Relaxed structures from a DFT study of interstitial H next to interstitial N in GaN (P63mc)

They can include metastable forms and reference structures, such as a clean host or a free molecule. Learned potentials proposed many of the starting structures, and made any amorphous part.

A periodic cell (Ga150HN151, charge +2), relaxed in r2SCAN:
302
Lattice="15.919 0 0 -7.9595 13.7863 0 0 0 15.5531" pbc="T T T"
Ga 6.37 1.84 -0.001
H -5.133 13.641 1.402
N -5.746 12.824 1.608
N -0.098 1.951 1.946
N -1.629 4.628 1.942
N 4.777 4.596 1.949
N 11.126 4.597 1.95
N -3.182 7.321 1.941
N -4.733 10.008 1.937
N -3.115 12.853 1.947
N 0.024 12.873 1.945
N 3.173 12.877 1.948
N 3.151 1.819 1.96
N 6.352 1.834 1.955
N 9.537 1.842 1.95
N 12.708 1.85 1.952
N 1.588 4.602 1.956
N 7.951 4.593 1.951
N 0.003 7.351 1.951
N 3.19 7.356 1.951
N 6.37 7.352 1.95
N 9.544 7.351 1.952
N -1.579 10.099 1.952
N 1.602 10.112 1.951
N 4.784 10.116 1.955
N 7.975 10.124 1.958
N 6.325 12.891 1.955
N -6.762 13.194 2.247
Ga 4.785 0.924 2.623
Ga 7.958 0.923 2.594
Ga 11.123 0.927 2.594
Ga 14.282 0.95 2.609
Ga 3.193 3.712 2.596
Ga 6.367 3.677 2.595
Ga 9.541 3.677 2.593
Ga 12.714 3.689 2.593
Ga -0.052 3.773 2.6
Ga -1.591 6.441 2.595
Ga 1.599 6.446 2.594
Ga 4.777 6.437 2.593
Ga 7.956 6.426 2.594
Ga 11.136 6.425 2.592
Ga -3.128 9.111 2.598
Ga 0.023 9.182 2.593
Ga 3.189 9.19 2.593
Ga 6.358 9.172 2.597
Ga 9.553 9.169 2.61
Ga -1.505 11.928 2.602
Ga 1.603 11.946 2.595
Ga 4.731 11.95 2.599
Ga 1.475 1.292 2.745
Ga -4.44 11.693 2.686
Ga 7.756 11.868 2.701
N 7.954 0.918 4.544
N 11.135 0.921 4.545
N 3.181 3.677 4.545
N 6.362 3.675 4.545
N 9.545 3.677 4.545
N 12.73 3.682 4.545
N -1.592 6.44 4.546
N 1.594 6.437 4.545
N 4.775 6.434 4.543
N 7.956 6.433 4.544
N 11.141 6.435 4.543
N -3.181 9.188 4.546
N 0.005 9.191 4.543
N 3.187 9.193 4.544
N 6.369 9.192 4.546
N -4.768 11.935 4.541
N -1.589 11.946 4.547
N 1.591 11.948 4.545
N 4.771 11.953 4.549
N 4.767 0.917 4.56
N 14.319 0.925 4.558
N 1.575 0.962 4.619
N -0.009 3.69 4.552
N 9.549 9.192 4.555
N 7.933 11.94 4.603
Ga 6.375 1.844 5.193
Ga 9.545 1.842 5.188
Ga 12.715 1.849 5.192
Ga -0.049 1.871 5.243
Ga 3.204 1.861 5.228
Ga -1.606 4.608 5.196
Ga 1.589 4.606 5.193
Ga 4.778 4.602 5.19
Ga 7.956 4.595 5.188
Ga 11.135 4.596 5.187
Ga -3.186 7.344 5.193
Ga 6.365 7.348 5.189
Ga 9.548 7.341 5.19
Ga 0.002 7.354 5.189
Ga 3.185 7.356 5.188
Ga -4.776 10.079 5.218
Ga -1.583 10.103 5.191
Ga 1.596 10.11 5.188
Ga 4.773 10.11 5.19
Ga 7.954 10.086 5.221
Ga -6.375 12.87 5.187
Ga -3.165 12.873 5.212
Ga 0.008 12.87 5.193
Ga 3.175 12.872 5.192
Ga 6.336 12.884 5.225
N 6.367 1.839 7.139
N 9.547 1.839 7.138
N 12.728 1.842 7.14
N -1.597 4.598 7.143
N 1.59 4.597 7.141
N 4.774 4.596 7.138
N 7.956 4.595 7.138
N 11.139 4.596 7.137
N -3.186 7.351 7.14
N 0 7.353 7.138
N 3.184 7.354 7.137
N 6.367 7.353 7.138
N 9.549 7.35 7.138
N -1.59 10.108 7.137
N 1.593 10.111 7.137
N 4.776 10.112 7.138
N -6.365 12.869 7.132
N -3.185 12.866 7.148
N 0 12.868 7.139
N 3.182 12.87 7.14
N -0.01 1.845 7.172
N 3.185 1.842 7.162
N -4.776 10.109 7.153
N 7.959 10.108 7.159
N 6.362 12.873 7.162
Ga 1.589 0.922 7.788
Ga 4.783 0.923 7.786
Ga 7.96 0.921 7.78
Ga 11.136 0.921 7.781
Ga 14.31 0.926 7.795
Ga -0.004 3.693 7.79
Ga 3.183 3.689 7.787
Ga 6.367 3.679 7.78
Ga 9.548 3.677 7.778
Ga 12.728 3.68 7.782
Ga -1.592 6.437 7.78
Ga 1.593 6.438 7.779
Ga 4.774 6.435 7.779
Ga 7.956 6.431 7.779
Ga 11.141 6.431 7.78
Ga -3.175 9.185 7.78
Ga 0.005 9.189 7.778
Ga 3.183 9.191 7.778
Ga 6.359 9.186 7.784
Ga 9.549 9.18 7.785
Ga -4.776 11.948 7.788
Ga -1.583 11.943 7.778
Ga 1.592 11.947 7.779
Ga 4.765 11.945 7.785
Ga 7.958 11.949 7.785
N 1.59 0.917 9.745
N 4.78 0.922 9.731
N 7.959 0.919 9.731
N 11.14 0.92 9.732
N 14.319 0.923 9.739
N -0.001 3.684 9.736
N 3.183 3.682 9.735
N 6.366 3.677 9.732
N 9.549 3.676 9.73
N 12.733 3.678 9.732
N -1.59 6.435 9.73
N 1.593 6.435 9.73
N 4.775 6.434 9.73
N 7.958 6.433 9.731
N 11.142 6.433 9.73
N -3.177 9.187 9.727
N 0.004 9.19 9.728
N 3.185 9.191 9.73
N 6.363 9.188 9.732
N 9.551 9.184 9.73
N -4.776 11.948 9.744
N -1.585 11.945 9.726
N 1.593 11.947 9.729
N 4.771 11.945 9.733
N 7.961 11.95 9.743
Ga -4.772 10.092 10.348
Ga -3.166 12.872 10.349
Ga -0.011 1.848 10.359
Ga 3.191 1.846 10.358
Ga 6.373 1.842 10.37
Ga 9.55 1.84 10.369
Ga 12.725 1.843 10.373
Ga -1.598 4.599 10.369
Ga 1.592 4.602 10.371
Ga 4.778 4.599 10.37
Ga 7.959 4.595 10.369
Ga 11.14 4.595 10.369
Ga -3.183 7.347 10.366
Ga 6.366 7.349 10.37
Ga 9.55 7.344 10.369
Ga 0.002 7.353 10.367
Ga 3.185 7.354 10.368
Ga -1.585 10.106 10.364
Ga 1.594 10.109 10.367
Ga 4.773 10.108 10.371
Ga 7.957 10.097 10.355
Ga -6.369 12.867 10.373
Ga 0.007 12.868 10.365
Ga 3.18 12.869 10.369
Ga 6.354 12.871 10.358
N 3.195 1.848 12.315
N 6.368 1.839 12.325
N 9.549 1.839 12.322
N 12.73 1.84 12.325
N -0.015 1.85 12.314
N -1.597 4.597 12.321
N 1.592 4.597 12.324
N 4.778 4.597 12.324
N 7.958 4.594 12.322
N 11.14 4.594 12.321
N -3.183 7.344 12.318
N 6.368 7.349 12.323
N 9.551 7.348 12.323
N 0.003 7.352 12.319
N 3.186 7.353 12.322
N -4.768 10.081 12.302
N -1.585 10.106 12.317
N 1.596 10.109 12.32
N 4.778 10.11 12.325
N 7.958 10.091 12.31
N -3.155 12.874 12.303
N 0.01 12.869 12.318
N 3.183 12.87 12.321
N 6.351 12.874 12.312
N -6.365 12.863 12.37
Ga 1.588 0.973 12.9
Ga -3.167 9.174 12.949
Ga -4.715 11.912 12.86
Ga -1.567 11.94 12.946
Ga 7.907 11.917 12.894
Ga 4.783 0.923 12.952
Ga 7.962 0.92 12.958
Ga 11.138 0.921 12.959
Ga 14.317 0.925 12.956
Ga -0.006 3.692 12.954
Ga 3.187 3.691 12.955
Ga 6.37 3.678 12.96
Ga 9.549 3.676 12.959
Ga 12.73 3.679 12.959
Ga -1.588 6.433 12.953
Ga 1.594 6.438 12.958
Ga 4.775 6.435 12.959
Ga 7.958 6.429 12.959
Ga 11.143 6.429 12.957
Ga 0.009 9.187 12.956
Ga 3.185 9.189 12.959
Ga 6.361 9.18 12.959
Ga 9.552 9.179 12.951
Ga 1.597 11.946 12.955
Ga 4.763 11.946 12.958
N -4.709 11.907 14.837
N 1.583 0.933 14.891
N 4.766 0.912 14.92
N 7.955 0.918 14.914
N 11.139 0.92 14.913
N 14.323 0.922 14.916
N -0.001 3.683 14.908
N 3.18 3.679 14.915
N 6.364 3.673 14.915
N 9.547 3.676 14.912
N 12.731 3.679 14.913
N -1.585 6.434 14.905
N 1.596 6.435 14.913
N 4.777 6.434 14.913
N 7.959 6.432 14.914
N 11.142 6.433 14.912
N -3.167 9.179 14.904
N 0.011 9.187 14.91
N 3.191 9.191 14.913
N 6.373 9.192 14.918
N 9.555 9.193 14.913
N -1.567 11.936 14.904
N 1.601 11.945 14.909
N 4.779 11.949 14.914
N 7.932 11.93 14.886
Ga -6.351 12.829 15.024
Ga -0.024 1.858 15.544
Ga 3.185 1.857 15.533
Ga -1.601 4.602 15.543
Ga 4.78 4.6 15.547
Ga 11.136 4.595 15.55
Ga -3.178 7.338 15.541
Ga 6.368 7.348 15.549
Ga 0.005 7.351 15.549
Ga -4.758 10.073 15.529
Ga -1.575 10.096 15.545
Ga 1.6 10.108 15.549
Ga 7.962 10.095 15.55
Ga -3.133 12.857 15.518
Ga 0.02 12.868 15.543
Ga 3.183 12.871 15.547
Ga 6.351 12.879 15.549
Ga 9.547 1.841 15.55
Ga 12.721 1.846 15.551
Ga 1.587 4.605 15.55
Ga 7.958 4.593 15.551
Ga 9.551 7.343 15.55
Ga 3.187 7.354 15.55
Ga 4.777 10.11 15.551

A periodic cell (Ga150HN151, charge +1, net moment 1 μB), relaxed in r2SCAN:
302
Lattice="15.919 0 0 -7.9595 13.7863 0 0 0 15.5531" pbc="T T T"
Ga -0.009 1.842 0.001
Ga 6.366 1.835 -0.001
Ga 12.727 1.842 0.002
Ga 1.588 4.597 0.001
Ga 7.958 4.594 -0.001
Ga 3.187 7.351 -0.001
Ga 4.778 10.11 0
Ga 6.36 12.873 0.004
H -5.152 13.612 1.433
N -5.776 12.801 1.545
N -1.628 4.628 1.946
N -3.182 7.328 1.942
N -4.735 10.021 1.928
N -1.575 10.098 1.948
N -3.086 12.853 1.937
N 0.031 12.873 1.944
N 3.163 12.877 1.948
N 3.145 1.814 1.969
N 6.354 1.837 1.954
N 9.537 1.845 1.951
N -0.092 1.948 1.955
N 12.707 1.853 1.955
N 1.587 4.6 1.958
N 4.773 4.593 1.951
N 7.95 4.596 1.952
N 11.126 4.601 1.951
N 0.004 7.349 1.951
N 3.188 7.353 1.952
N 6.367 7.352 1.951
N 9.543 7.357 1.951
N 1.6 10.109 1.951
N 4.777 10.113 1.956
N 7.964 10.128 1.958
N 6.285 12.886 1.959
N -6.816 13.19 2.3
Ga 4.783 0.913 2.611
Ga 7.956 0.921 2.591
Ga 11.123 0.926 2.593
Ga 14.286 0.943 2.606
Ga 3.188 3.696 2.597
Ga 6.365 3.677 2.594
Ga 9.541 3.68 2.593
Ga 12.716 3.689 2.594
Ga -0.049 3.761 2.603
Ga -1.594 6.443 2.595
Ga 1.598 6.441 2.595
Ga 4.775 6.434 2.593
Ga 7.956 6.431 2.592
Ga 11.136 6.433 2.589
Ga -3.14 9.132 2.591
Ga 0.018 9.182 2.591
Ga 3.186 9.187 2.594
Ga 6.358 9.178 2.596
Ga 9.553 9.185 2.599
Ga -4.505 11.758 2.63
Ga -1.514 11.934 2.593
Ga 1.598 11.945 2.594
Ga 4.719 11.949 2.601
Ga 7.753 11.892 2.692
Ga 1.471 1.233 2.764
N 7.953 0.919 4.543
N 11.133 0.922 4.547
N 3.182 3.685 4.549
N 6.362 3.677 4.546
N 9.545 3.679 4.545
N 12.728 3.684 4.547
N -1.596 6.444 4.546
N 1.592 6.438 4.547
N 4.774 6.436 4.545
N 7.955 6.435 4.544
N 11.139 6.438 4.542
N -3.184 9.193 4.542
N 0.003 9.191 4.542
N 3.183 9.192 4.546
N 6.364 9.19 4.547
N 9.545 9.196 4.548
N -4.78 11.948 4.52
N -1.59 11.947 4.544
N 1.587 11.947 4.546
N 4.765 0.921 4.555
N 14.318 0.928 4.56
N -0.014 3.698 4.557
N 7.914 11.937 4.609
N 4.76 11.951 4.553
N 1.574 0.989 4.654
Ga 6.37 1.842 5.188
Ga 9.544 1.843 5.186
Ga 12.716 1.849 5.191
Ga -0.048 1.878 5.249
Ga 3.201 1.866 5.232
Ga -1.608 4.612 5.196
Ga 1.587 4.605 5.194
Ga 4.777 4.603 5.19
Ga 7.955 4.597 5.187
Ga 11.134 4.6 5.186
Ga 9.547 7.35 5.184
Ga -3.189 7.353 5.188
Ga 0 7.355 5.187
Ga 3.183 7.355 5.188
Ga 6.364 7.351 5.188
Ga -4.781 10.099 5.196
Ga -1.587 10.107 5.184
Ga 1.592 10.11 5.187
Ga 4.77 10.111 5.19
Ga 7.949 10.093 5.215
Ga -6.388 12.883 5.161
Ga -3.177 12.872 5.193
Ga 0.002 12.87 5.189
Ga 3.17 12.872 5.193
Ga 6.331 12.883 5.224
N 6.367 1.84 7.137
N 9.547 1.841 7.138
N 12.725 1.844 7.142
N -1.599 4.601 7.145
N 1.59 4.598 7.144
N 4.774 4.598 7.14
N 7.955 4.597 7.138
N 11.138 4.598 7.138
N -3.188 7.353 7.136
N -0.001 7.353 7.138
N 3.183 7.354 7.139
N 6.365 7.354 7.139
N 9.548 7.352 7.134
N -4.778 10.112 7.138
N -1.59 10.109 7.132
N 1.592 10.111 7.137
N 4.774 10.112 7.141
N -6.369 12.871 7.121
N -3.186 12.868 7.137
N 0 12.87 7.137
N 3.179 12.871 7.143
N 3.189 1.847 7.168
N -0.018 1.85 7.18
N 7.956 10.107 7.156
N 6.356 12.876 7.164
Ga 1.587 0.922 7.778
Ga 4.782 0.923 7.782
Ga 7.959 0.921 7.778
Ga 11.136 0.922 7.782
Ga 14.308 0.927 7.799
Ga -0.006 3.694 7.795
Ga 3.183 3.689 7.791
Ga 6.366 3.679 7.78
Ga 9.547 3.678 7.778
Ga 12.728 3.681 7.782
Ga -1.594 6.439 7.78
Ga 1.592 6.438 7.78
Ga 4.775 6.436 7.781
Ga 7.956 6.434 7.778
Ga 11.14 6.434 7.777
Ga -3.18 9.19 7.771
Ga 0.002 9.19 7.776
Ga 3.182 9.191 7.779
Ga 6.36 9.188 7.784
Ga 9.549 9.185 7.777
Ga -1.588 11.945 7.77
Ga 1.59 11.948 7.779
Ga 4.765 11.946 7.787
Ga -4.781 11.952 7.773
Ga 7.957 11.952 7.775
N 1.59 0.918 9.734
N 4.78 0.923 9.727
N 7.959 0.92 9.729
N 11.141 0.92 9.733
N 14.319 0.922 9.743
N -0.001 3.684 9.741
N 3.183 3.681 9.738
N 6.366 3.677 9.732
N 9.549 3.677 9.73
N 12.733 3.677 9.734
N -1.591 6.434 9.73
N 1.593 6.434 9.732
N 4.776 6.433 9.732
N 7.958 6.433 9.73
N 11.142 6.433 9.728
N -3.176 9.186 9.718
N 0.004 9.189 9.726
N 3.185 9.19 9.731
N 6.364 9.188 9.733
N 9.55 9.184 9.723
N -4.774 11.947 9.728
N -1.583 11.944 9.718
N 1.594 11.947 9.729
N 4.772 11.945 9.736
N 7.96 11.949 9.732
Ga -4.772 10.095 10.341
Ga -3.168 12.87 10.343
Ga -0.006 1.843 10.363
Ga 3.188 1.841 10.359
Ga 6.371 1.84 10.37
Ga 9.55 1.84 10.37
Ga 12.728 1.842 10.377
Ga -1.596 4.598 10.372
Ga 1.592 4.6 10.375
Ga 4.777 4.597 10.373
Ga 7.958 4.595 10.369
Ga 11.14 4.595 10.369
Ga -3.183 7.349 10.363
Ga 9.55 7.347 10.367
Ga 0.002 7.352 10.367
Ga 3.185 7.353 10.37
Ga 6.367 7.35 10.371
Ga -1.587 10.106 10.358
Ga 1.594 10.109 10.367
Ga 4.774 10.108 10.372
Ga 7.959 10.103 10.356
Ga -6.367 12.866 10.364
Ga 0.005 12.868 10.363
Ga 3.182 12.869 10.37
Ga 6.361 12.868 10.363
N -0.008 1.842 12.316
N 3.192 1.841 12.314
N 6.369 1.838 12.324
N 9.551 1.838 12.323
N 12.733 1.838 12.329
N -1.594 4.593 12.324
N 1.593 4.594 12.327
N 4.777 4.594 12.326
N 7.958 4.594 12.322
N 11.141 4.593 12.322
N -3.18 7.342 12.315
N 0.004 7.349 12.319
N 6.368 7.349 12.324
N 9.551 7.348 12.321
N 3.186 7.351 12.323
N -4.766 10.078 12.287
N -1.584 10.104 12.311
N 1.597 10.108 12.319
N 4.779 10.108 12.325
N 7.96 10.097 12.311
N -6.358 12.858 12.334
N -3.151 12.873 12.29
N 0.013 12.868 12.315
N 3.187 12.868 12.322
N 6.362 12.87 12.317
Ga 1.59 0.943 12.919
Ga -3.169 9.176 12.944
Ga 9.555 9.184 12.948
Ga -4.719 11.915 12.863
Ga -1.569 11.94 12.942
Ga 7.936 11.93 12.915
Ga 4.78 0.917 12.951
Ga 7.962 0.918 12.958
Ga 11.141 0.919 12.962
Ga 14.323 0.921 12.961
Ga -0.002 3.68 12.959
Ga 3.186 3.679 12.959
Ga 6.369 3.675 12.961
Ga 9.55 3.676 12.96
Ga 12.732 3.677 12.962
Ga -1.587 6.43 12.955
Ga 1.595 6.433 12.961
Ga 4.776 6.432 12.961
Ga 7.96 6.43 12.96
Ga 11.144 6.43 12.957
Ga 0.008 9.186 12.955
Ga 3.187 9.188 12.961
Ga 6.367 9.184 12.96
Ga 1.599 11.945 12.955
Ga 4.772 11.946 12.96
N -4.681 11.892 14.797
N 1.584 0.915 14.886
N 4.768 0.909 14.917
N 7.957 0.917 14.913
N 11.14 0.919 14.915
N 14.325 0.919 14.92
N 0 3.674 14.913
N 3.181 3.671 14.919
N 6.365 3.672 14.915
N 9.548 3.676 14.913
N 12.732 3.677 14.915
N -1.583 6.428 14.907
N 1.597 6.43 14.915
N 4.777 6.43 14.915
N 7.96 6.432 14.914
N 11.143 6.433 14.911
N -3.16 9.171 14.898
N 0.014 9.183 14.909
N 3.192 9.188 14.914
N 6.373 9.19 14.918
N 9.556 9.193 14.909
N -1.555 11.933 14.896
N 1.605 11.943 14.907
N 4.781 11.947 14.914
N 7.945 11.933 14.892
Ga -6.316 12.8 15.187
Ga 3.174 1.84 15.54
Ga -1.596 4.596 15.547
Ga 4.777 4.594 15.55
Ga -3.176 7.337 15.542
Ga 0.005 7.347 15.55
Ga 6.368 7.349 15.55
Ga 9.552 7.349 15.549
Ga -4.749 10.082 15.518
Ga -1.574 10.096 15.542
Ga 1.601 10.107 15.549
Ga -3.132 12.847 15.513
Ga 0.022 12.865 15.544
Ga 3.186 12.868 15.549
Ga 9.548 1.84 15.551
Ga 11.138 4.595 15.551
Ga 7.964 10.102 15.551

A periodic cell (Ga150HN151), relaxed in r2SCAN:
302
Lattice="15.919 0 0 -7.9595 13.7863 0 0 0 15.5531" pbc="T T T"
Ga -0.005 1.837 0.003
Ga 6.362 1.833 0.001
Ga 9.547 1.839 0
Ga 12.73 1.84 0.004
Ga 1.588 4.591 0.002
Ga 4.774 4.59 0
Ga 7.957 4.595 0.001
Ga 11.138 4.596 0
Ga 3.187 7.349 0.001
Ga 6.368 7.351 -0.001
Ga 4.78 10.111 0.001
Ga 7.964 10.109 0.003
Ga 6.36 12.872 0.006
H -5.154 13.576 1.434
N -5.761 12.759 1.538
N -0.084 1.941 1.95
N -1.623 4.623 1.947
N -3.177 7.324 1.942
N -4.725 10.007 1.925
N -1.57 10.095 1.948
N -3.051 12.857 1.935
N 0.042 12.873 1.944
N 3.163 12.877 1.948
N 3.143 1.811 1.972
N 6.357 1.839 1.955
N 9.539 1.846 1.953
N 12.711 1.851 1.957
N 1.588 4.598 1.959
N 4.771 4.591 1.953
N 7.951 4.598 1.953
N 11.128 4.601 1.952
N 0.006 7.346 1.952
N 3.188 7.351 1.954
N 6.366 7.354 1.952
N 9.543 7.359 1.952
N 1.602 10.107 1.952
N 4.775 10.111 1.956
N 7.962 10.135 1.958
N 6.273 12.883 1.95
Ga 4.779 0.907 2.607
Ga 7.956 0.92 2.59
Ga 11.128 0.925 2.593
Ga 14.3 0.933 2.601
Ga -0.042 3.744 2.603
Ga 3.184 3.679 2.598
Ga 6.364 3.676 2.594
Ga 9.542 3.681 2.593
Ga 12.719 3.687 2.593
Ga -1.591 6.438 2.595
Ga 1.599 6.435 2.596
Ga 4.776 6.432 2.594
Ga 7.956 6.435 2.592
Ga 11.136 6.436 2.589
Ga -3.14 9.133 2.591
Ga 0.019 9.18 2.591
Ga 3.189 9.185 2.595
Ga 6.365 9.188 2.596
Ga 9.553 9.198 2.595
Ga -4.519 11.775 2.601
Ga -1.507 11.934 2.595
Ga 1.603 11.944 2.595
Ga 4.725 11.95 2.601
N -6.707 13.107 2.562
Ga 7.783 11.93 2.69
Ga 1.462 1.161 2.766
N 7.954 0.92 4.543
N 11.131 0.923 4.547
N 6.364 3.679 4.547
N 9.544 3.68 4.546
N 12.725 3.686 4.548
N -1.596 6.445 4.547
N 1.592 6.438 4.548
N 4.774 6.436 4.545
N 7.956 6.435 4.545
N 11.139 6.439 4.542
N -3.177 9.185 4.543
N 0.005 9.189 4.544
N 3.183 9.19 4.547
N 6.358 9.183 4.547
N 9.544 9.199 4.547
N -4.736 11.925 4.512
N -1.577 11.945 4.546
N 1.587 11.946 4.548
N 4.766 0.923 4.555
N 14.315 0.929 4.559
N -0.021 3.71 4.557
N 3.188 3.695 4.55
N 7.861 11.916 4.631
N 4.746 11.951 4.554
N 1.568 1.047 4.682
Ga -6.391 12.889 4.99
Ga 6.366 1.841 5.185
Ga 9.543 1.843 5.185
Ga 12.719 1.848 5.188
Ga 3.198 1.873 5.233
Ga -1.61 4.615 5.196
Ga 1.587 4.602 5.192
Ga 4.777 4.605 5.189
Ga 7.955 4.599 5.186
Ga 11.134 4.601 5.185
Ga -3.188 7.353 5.188
Ga 0 7.354 5.187
Ga 3.184 7.354 5.188
Ga 6.363 7.351 5.187
Ga 9.547 7.356 5.181
Ga -4.775 10.102 5.189
Ga -1.586 10.107 5.182
Ga 1.593 10.11 5.187
Ga 4.771 10.113 5.188
Ga 7.942 10.096 5.215
Ga -3.173 12.867 5.186
Ga 0.004 12.87 5.19
Ga 3.168 12.872 5.194
Ga 6.321 12.881 5.229
Ga -0.051 1.888 5.254
N 6.369 1.842 7.137
N 9.546 1.842 7.138
N 12.721 1.846 7.142
N -1.601 4.603 7.147
N 1.589 4.598 7.145
N 4.775 4.6 7.142
N 7.955 4.598 7.139
N 11.137 4.599 7.138
N -3.188 7.353 7.138
N -0.001 7.353 7.139
N 3.183 7.354 7.14
N 6.364 7.353 7.14
N 9.548 7.351 7.134
N -4.777 10.108 7.134
N -1.589 10.108 7.132
N 1.592 10.111 7.139
N 4.773 10.112 7.141
N -6.369 12.871 7.056
N -3.181 12.869 7.133
N 0.001 12.87 7.139
N 3.176 12.871 7.145
N -0.028 1.856 7.187
N 3.195 1.851 7.172
N 7.955 10.1 7.158
N 6.346 12.881 7.17
Ga 1.586 0.906 7.742
Ga -4.797 11.962 7.741
Ga 7.971 11.962 7.74
Ga 4.781 0.921 7.778
Ga 7.958 0.922 7.778
Ga 11.135 0.923 7.781
Ga 14.305 0.928 7.8
Ga -0.007 3.693 7.796
Ga 3.183 3.686 7.792
Ga 6.365 3.678 7.779
Ga 9.546 3.679 7.778
Ga 12.727 3.682 7.782
Ga -1.595 6.439 7.781
Ga 1.592 6.436 7.78
Ga 4.775 6.436 7.782
Ga 7.957 6.436 7.777
Ga 11.139 6.435 7.776
Ga -3.182 9.193 7.768
Ga 0.002 9.191 7.775
Ga 3.183 9.191 7.779
Ga 6.362 9.19 7.784
Ga 9.55 9.188 7.773
Ga -1.591 11.946 7.768
Ga 1.589 11.948 7.78
Ga 4.765 11.947 7.789
N 1.589 0.917 9.713
N 4.781 0.922 9.725
N 7.959 0.92 9.73
N 11.139 0.921 9.734
N 14.316 0.923 9.745
N -0.001 3.686 9.743
N 3.183 3.683 9.74
N 6.366 3.677 9.733
N 9.549 3.677 9.731
N 12.731 3.678 9.734
N -1.591 6.434 9.732
N 1.593 6.434 9.732
N 4.776 6.433 9.734
N 7.958 6.433 9.731
N 11.141 6.433 9.729
N -3.177 9.186 9.717
N 0.004 9.188 9.727
N 3.184 9.189 9.731
N 6.363 9.188 9.734
N 9.55 9.184 9.721
N -4.775 11.948 9.707
N -1.583 11.944 9.717
N 1.594 11.947 9.731
N 4.77 11.945 9.738
N 7.96 11.951 9.711
Ga -4.773 10.102 10.335
Ga 7.96 10.111 10.348
Ga -6.368 12.867 10.349
Ga -3.175 12.868 10.336
Ga -0.002 1.839 10.355
Ga 3.182 1.836 10.351
Ga 6.368 1.839 10.371
Ga 9.549 1.84 10.371
Ga 12.728 1.842 10.378
Ga -1.596 4.597 10.374
Ga 1.592 4.599 10.377
Ga 4.776 4.596 10.375
Ga 7.958 4.596 10.37
Ga 11.14 4.597 10.37
Ga -3.184 7.351 10.364
Ga 0.001 7.352 10.368
Ga 3.184 7.352 10.371
Ga 6.367 7.352 10.372
Ga 9.55 7.351 10.368
Ga -1.588 10.107 10.358
Ga 1.594 10.109 10.368
Ga 4.774 10.108 10.373
Ga 0.003 12.868 10.363
Ga 3.182 12.869 10.371
Ga 6.366 12.866 10.356
N -0.007 1.84 12.309
N 3.189 1.838 12.308
N 6.368 1.838 12.324
N 9.55 1.839 12.324
N 12.732 1.839 12.329
N -1.594 4.593 12.324
N 1.594 4.593 12.328
N 4.776 4.593 12.328
N 7.958 4.594 12.323
N 11.141 4.594 12.323
N -3.181 7.343 12.315
N 0.004 7.348 12.32
N 6.368 7.35 12.325
N 9.551 7.349 12.32
N 3.186 7.35 12.324
N -4.767 10.081 12.281
N -1.583 10.104 12.309
N 1.597 10.107 12.32
N 4.778 10.108 12.325
N 7.96 10.101 12.305
N -6.359 12.858 12.314
N -3.153 12.872 12.283
N 0.012 12.868 12.314
N 3.187 12.869 12.322
N 6.363 12.869 12.311
Ga 1.589 0.932 12.923
Ga -3.173 9.18 12.944
Ga 9.555 9.19 12.946
Ga -4.728 11.921 12.871
Ga -1.575 11.942 12.941
Ga 7.945 11.936 12.92
Ga 4.775 0.914 12.951
Ga 7.96 0.917 12.96
Ga 11.141 0.919 12.964
Ga 14.326 0.919 12.958
Ga -0.002 3.675 12.959
Ga 3.184 3.672 12.961
Ga 6.368 3.674 12.963
Ga 9.549 3.676 12.962
Ga 12.732 3.677 12.964
Ga -1.588 6.43 12.957
Ga 1.595 6.431 12.963
Ga 4.777 6.431 12.963
Ga 7.96 6.432 12.962
Ga 11.144 6.432 12.958
Ga 0.007 9.186 12.956
Ga 3.188 9.188 12.962
Ga 6.37 9.188 12.96
Ga 1.599 11.945 12.956
Ga 4.776 11.947 12.958
N -4.682 11.894 14.792
N 1.579 0.916 14.879
N 4.767 0.909 14.914
N 7.957 0.917 14.914
N 11.14 0.92 14.916
N 14.324 0.919 14.914
N -0.001 3.674 14.91
N 3.181 3.666 14.919
N 6.366 3.671 14.916
N 9.548 3.676 14.914
N 12.731 3.677 14.916
N -1.583 6.427 14.907
N 1.598 6.428 14.916
N 4.777 6.428 14.916
N 7.96 6.433 14.914
N 11.143 6.434 14.912
N -3.159 9.17 14.896
N 0.015 9.181 14.909
N 3.192 9.186 14.915
N 6.373 9.19 14.916
N 9.556 9.195 14.905
N -1.553 11.932 14.892
N 1.605 11.942 14.907
N 4.778 11.946 14.909
N 7.94 11.935 14.886
Ga -6.325 12.801 15.269
Ga 3.166 1.829 15.55
Ga -1.594 4.594 15.549
Ga -3.175 7.34 15.544
Ga -4.749 10.09 15.52
Ga -1.575 10.097 15.543
Ga -3.137 12.844 15.519
Ga 0.021 12.864 15.546
Ga 0.006 7.346 15.551
Ga 9.552 7.355 15.551
Ga 1.601 10.106 15.551
Ga 3.187 12.867 15.551
